Relaxed point defects in HfZr2Ta2O11 (C2)

Each is one defect in a periodic cell, named by the atoms that it adds and removes. Nearby atoms may have rearranged, and its site needn't be the most stable one. Unless it was free, the lattice is the bulk crystal's, which may come from another functional.

One O vacancy (Hf8O87Ta16Zr16, charge +2), loosely relaxed in r2SCAN:
127
Lattice="0 -11.1371 0 11.1341 -5.5686 -0.0002 -0.0739 0 14.545" pbc="T T T"
Hf 5.568 -11.127 0.015
Hf 2.803 -8.343 0.002
Hf 0.001 -5.536 -0.001
Hf 2.783 -2.775 0.003
Hf 0.001 -0.009 -0.001
O 9.727 -15.318 0.498
O 6.967 -12.504 0.542
O 9.746 -9.724 0.534
O 6.957 -6.954 0.517
O 1.411 -6.931 0.501
O 4.188 -4.154 0.521
O 1.391 -1.387 0.539
O 4.177 -9.739 0.551
O 8.305 -13.956 2.112
O 8.302 -8.403 2.125
O 2.775 -8.345 2.123
O 5.547 -5.581 2.105
O 11.106 -5.581 2.117
O 0.011 -5.543 2.116
O 2.796 -2.75 2.132
O 5.551 -11.143 2.154
Zr 9.656 -15.393 2.629
Zr 1.453 -6.889 2.633
Zr 6.97 -12.519 2.705
Zr 4.141 -9.771 2.71
Zr 9.734 -9.75 2.704
Zr 6.905 -7.013 2.667
Zr 4.208 -4.144 2.67
Zr 1.38 -1.396 2.705
O 11.068 -13.874 3.175
O 8.275 -5.594 3.214
O 2.787 -5.511 3.222
O 5.548 -13.871 3.273
O 8.419 -11.209 3.318
O 2.66 -11.047 3.323
O 5.511 -8.373 3.28
O 11.095 -8.324 3.269
O 9.676 -15.299 4.818
O 1.352 -6.913 4.824
O 6.923 -12.492 4.942
O 9.694 -9.724 4.935
O 6.868 -6.922 4.892
O 4.106 -4.088 4.9
O 1.289 -1.288 4.947
O 4.045 -9.673 4.951
Ta 11.046 -13.849 5.088
O 4.1 -6.9 5.331
O 9.631 -6.923 5.321
Ta 8.157 -5.451 5.324
Ta 2.643 -5.389 5.339
O 1.314 -4.111 5.305
O 6.866 -4.119 5.314
Ta 5.416 -13.758 5.377
O 4.077 -12.428 5.351
Ta 2.621 -11.008 5.442
Ta 8.217 -11.009 5.42
O 6.9 -9.736 5.352
Ta 5.386 -8.214 5.379
Ta 10.96 -8.208 5.38
O 9.795 -12.617 5.65
O 1.236 -9.617 5.667
O 2.747 -5.498 7.228
O 8.29 -5.537 7.223
O 5.523 -13.868 7.268
O 2.776 -11.112 7.321
O 8.321 -11.068 7.316
O 5.542 -8.299 7.275
O -0.034 -2.729 7.272
O 9.822 -15.179 8.881
O 1.261 -7.031 8.9
Ta 2.843 -5.436 9.124
Ta 8.439 -5.436 9.102
Ta 5.672 -13.781 9.164
O 6.947 -12.453 9.215
Ta 2.903 -11.018 9.219
Ta 8.416 -10.956 9.205
O 4.187 -9.677 9.229
O 9.734 -9.663 9.242
Ta 5.644 -8.186 9.167
O 6.983 -6.854 9.191
O 4.149 -4.149 9.194
Ta 0.098 -2.638 9.165
O 1.419 -1.341 9.226
Ta 0.016 -8.275 9.458
O 6.95 -9.653 9.643
O 4.139 -6.914 9.6
O 9.769 -6.851 9.597
O 1.363 -4.15 9.608
O 7.013 -4.097 9.592
O 4.19 -12.485 9.652
O 9.705 -12.477 9.719
O 1.383 -9.722 9.723
O 2.642 -5.632 11.226
O 8.399 -5.471 11.221
O 5.55 -13.935 11.264
O 2.785 -11.155 11.329
O 8.272 -11.073 11.323
O 5.511 -8.295 11.27
O -0.034 -2.749 11.277
O -0.007 -8.297 11.37
Zr 9.678 -6.961 11.837
Zr 4.088 -6.946 11.839
Zr 1.324 -4.176 11.839
Zr 6.917 -4.199 11.835
Zr 4.154 -12.577 11.876
Zr 9.604 -12.453 11.911
Zr 1.402 -9.82 11.913
Zr 6.85 -9.708 11.872
O 8.286 -13.913 12.421
O 5.513 -11.147 12.438
O 11.049 -11.11 12.427
O 2.755 -8.385 12.431
O 8.264 -8.317 12.411
O 5.509 -5.572 12.39
O 2.759 -2.831 12.418
O -0.047 -0.01 12.425
O 4.103 -12.521 14.027
O 9.648 -12.497 14.042
O 1.334 -9.749 14.045
O 6.871 -9.72 14.022
O 9.669 -6.953 14.003
O 4.093 -6.933 14.002
O 1.314 -4.154 14.009
O 6.882 -4.168 13.993
Hf 8.258 -13.911 14.541
Hf 8.278 -8.344 14.54
Hf 5.494 -5.559 14.529

One O vacancy (Hf8O87Ta16Zr16), loosely relaxed in r2SCAN:
127
Lattice="0 -11.1371 0 11.1341 -5.5686 -0.0002 -0.0739 0 14.545" pbc="T T T"
Hf 8.349 -13.922 0.004
Hf 0.002 -11.135 0.004
Hf 5.573 -11.126 0.007
Hf 8.346 -8.355 0.004
Hf 2.794 -8.347 0.004
Hf 0.003 -5.567 0.006
Hf 5.564 -5.576 0.003
Hf 2.789 -2.78 0.006
O 9.751 -15.304 0.53
O 6.943 -12.54 0.535
O 4.224 -9.694 0.537
O 9.762 -9.721 0.535
O 1.383 -6.974 0.536
O 6.924 -6.996 0.533
O 4.199 -4.157 0.536
O 1.39 -1.393 0.532
O 8.335 -13.938 2.128
O 5.605 -11.084 2.141
O 8.276 -8.415 2.138
O 2.831 -8.316 2.138
O -0.011 -5.579 2.127
O 5.505 -5.643 2.136
O 2.774 -2.79 2.129
O -0.009 -0.007 2.13
Zr 9.728 -15.333 2.698
Zr 6.957 -12.539 2.698
Zr 9.739 -9.756 2.699
Zr 4.208 -9.717 2.717
Zr 1.385 -6.973 2.7
Zr 6.916 -7.01 2.713
Zr 4.167 -4.191 2.698
Zr 1.395 -1.394 2.7
O 5.533 -13.906 3.251
O 11.102 -13.915 3.256
O 2.773 -11.102 3.254
O 8.348 -11.149 3.26
O 11.098 -8.325 3.253
O 8.297 -5.574 3.25
O 2.723 -5.529 3.261
O 9.657 -15.264 4.907
O 6.885 -12.481 4.908
O 4.113 -9.658 4.884
O 9.672 -9.688 4.907
O 1.304 -6.897 4.91
O 6.85 -6.919 4.876
O 4.086 -4.107 4.909
O 1.312 -1.324 4.909
O 4.094 -12.465 5.329
O 1.313 -9.687 5.328
O 6.872 -9.696 5.282
O 4.08 -6.9 5.307
O 9.63 -6.918 5.331
O 1.291 -4.116 5.348
O 6.852 -4.14 5.325
Ta 5.406 -13.772 5.372
Ta 10.968 -13.777 5.374
O 9.651 -12.486 5.353
Ta 2.635 -10.978 5.354
Ta 8.186 -10.984 5.366
Ta 5.394 -8.193 5.36
Ta 10.971 -8.198 5.372
Ta 2.61 -5.412 5.37
Ta 8.178 -5.432 5.353
O 5.532 -13.86 7.269
O 2.757 -11.07 7.261
O 8.302 -11.062 7.27
O 5.587 -8.366 7.275
O -0.028 -8.304 7.272
O 11.089 -8.281 7.271
O 2.751 -5.516 7.266
O 8.309 -5.508 7.26
O 9.741 -15.25 9.2
Ta 5.648 -13.778 9.172
O 6.961 -12.466 9.206
Ta 2.865 -10.995 9.162
Ta 8.434 -10.995 9.168
O 4.171 -9.678 9.215
O 9.748 -9.684 9.206
Ta 0.082 -8.215 9.172
Ta 5.654 -8.216 9.164
O 1.39 -6.896 9.204
O 6.959 -6.892 9.204
Ta 2.864 -5.427 9.169
Ta 8.428 -5.428 9.161
O 4.174 -4.111 9.202
Ta 0.08 -2.639 9.173
O 1.393 -1.327 9.201
O 4.175 -12.465 9.637
O 9.741 -12.47 9.636
O 1.389 -9.685 9.638
O 6.964 -9.685 9.643
O 4.175 -6.899 9.626
O 9.739 -6.898 9.638
O 1.39 -4.112 9.636
O 6.956 -4.114 9.636
O 5.524 -13.9 11.289
O 2.737 -11.121 11.286
O 8.312 -11.119 11.287
O -0.042 -8.335 11.29
O 5.526 -8.334 11.288
O 2.74 -5.547 11.282
O 8.311 -5.543 11.285
O -0.041 -2.759 11.291
Zr 6.893 -9.753 11.848
Zr 4.106 -6.968 11.842
Zr 4.105 -12.531 11.853
Zr 9.674 -12.536 11.853
Zr 1.327 -9.754 11.853
Zr 9.669 -6.962 11.853
Zr 1.324 -4.181 11.852
Zr 6.89 -4.185 11.851
O 8.286 -13.928 12.427
O 5.502 -11.139 12.427
O 2.728 -8.366 12.425
O 8.285 -8.354 12.426
O -0.059 -5.576 12.427
O 5.509 -5.582 12.423
O 2.728 -2.794 12.429
O -0.062 -0.006 12.43
O 4.088 -12.502 14.029
O 9.656 -12.513 14.025
O 6.911 -9.766 14.012
O 1.333 -9.748 14.029
O 4.072 -6.927 14.007
O 9.652 -6.944 14.029
O 1.327 -4.179 14.024
O 6.891 -4.188 14.026

One O vacancy (Hf8O87Ta16Zr16, charge +1, atomic moments summing to 0.4 μB), loosely relaxed in r2SCAN:
127
Lattice="0 -11.1371 0 11.1341 -5.5686 -0.0002 -0.0739 0 14.545" pbc="T T T"
Hf 8.35 -13.919 -0.001
Hf 5.573 -11.134 0.002
Hf 8.352 -8.356 0
Hf 2.789 -8.349 0.001
Hf 0.004 -5.569 0.007
Hf 5.568 -5.571 0
Hf 2.792 -2.787 0.003
O 9.758 -15.297 0.526
O 6.938 -12.541 0.539
O 4.164 -9.757 0.537
O 9.764 -9.719 0.54
O 1.38 -6.982 0.542
O 6.987 -6.936 0.535
O 4.21 -4.157 0.542
O 1.389 -1.401 0.528
O 8.345 -13.931 2.125
O 5.624 -11.06 2.146
O 8.243 -8.441 2.143
O 2.869 -8.291 2.145
O 5.482 -5.681 2.144
O -0.009 -5.58 2.13
O 2.765 -2.805 2.128
O -0.011 -0.012 2.122
Zr 9.759 -15.306 2.682
Zr 6.958 -12.545 2.697
Zr 4.132 -9.797 2.691
Zr 9.729 -9.772 2.698
Zr 1.396 -6.961 2.702
Zr 6.993 -6.937 2.69
Zr 4.167 -4.193 2.7
Zr 1.365 -1.428 2.683
O 5.535 -13.91 3.248
O 2.751 -11.124 3.226
O 8.319 -5.556 3.226
O 8.349 -11.161 3.265
O -0.016 -8.341 3.262
O 11.081 -8.336 3.256
O 2.726 -5.527 3.268
O 4.135 -9.654 4.833
O 6.845 -6.95 4.83
O 9.658 -15.265 4.908
O 6.886 -12.484 4.912
O 9.663 -9.694 4.916
O 1.308 -6.896 4.919
O 4.092 -4.11 4.913
O 1.311 -1.323 4.907
O 6.852 -9.686 5.234
O 4.097 -12.46 5.314
O 1.326 -9.685 5.317
O 4.1 -6.922 5.284
O 9.625 -6.925 5.317
O 6.853 -4.157 5.312
O 1.299 -4.119 5.35
Ta 5.406 -13.777 5.375
Ta 10.977 -13.768 5.381
O 9.647 -12.48 5.356
Ta 2.623 -11 5.37
Ta 8.187 -10.996 5.368
Ta 5.414 -8.217 5.447
Ta 10.965 -8.212 5.379
Ta 2.62 -5.415 5.377
Ta 8.2 -5.423 5.372
O 5.533 -13.863 7.266
O 2.762 -11.061 7.258
O 8.275 -11.04 7.263
O -0.022 -8.305 7.27
O 5.53 -8.308 7.299
O 11.083 -8.279 7.27
O 2.769 -5.527 7.268
O 8.297 -5.515 7.26
O 9.74 -15.247 9.191
Ta 5.65 -13.775 9.172
O 6.961 -12.461 9.201
Ta 2.867 -10.993 9.172
Ta 8.434 -10.993 9.172
O 4.176 -9.676 9.209
O 9.744 -9.679 9.2
Ta 0.087 -8.207 9.175
Ta 5.649 -8.207 9.227
O 1.393 -6.891 9.204
O 6.955 -6.895 9.207
Ta 2.864 -5.418 9.173
Ta 8.432 -5.42 9.172
O 4.176 -4.108 9.204
Ta 0.08 -2.634 9.174
O 1.394 -1.321 9.192
O 4.174 -12.463 9.636
O 9.741 -12.464 9.63
O 1.393 -9.68 9.638
O 9.738 -6.894 9.638
O 1.39 -4.108 9.635
O 6.957 -4.111 9.637
O 6.959 -9.68 9.655
O 4.172 -6.893 9.653
O 5.524 -13.896 11.286
O 2.741 -11.114 11.283
O 8.311 -11.117 11.285
O -0.044 -8.333 11.284
O 5.524 -8.328 11.301
O 2.736 -5.541 11.288
O 8.305 -5.545 11.281
O -0.044 -2.756 11.285
Zr 4.103 -12.534 11.853
Zr 9.674 -12.535 11.852
Zr 1.324 -9.751 11.852
Zr 6.896 -9.76 11.858
Zr 4.094 -6.955 11.858
Zr 9.668 -6.962 11.852
Zr 1.318 -4.178 11.854
Zr 6.887 -4.179 11.852
O 8.287 -13.927 12.425
O 5.506 -11.144 12.431
O 2.718 -8.355 12.43
O 8.289 -8.362 12.43
O -0.063 -5.574 12.429
O 5.501 -5.572 12.431
O 11.07 -5.573 12.423
O 2.722 -2.79 12.428
O 4.095 -12.516 14.027
O 9.651 -12.507 14.023
O 1.327 -9.746 14.026
O 6.886 -9.742 14.022
O 4.097 -6.952 14.022
O 9.661 -6.952 14.024
O 1.334 -4.188 14.025
O 6.889 -4.178 14.025
Hf -0.07 -11.137 14.54
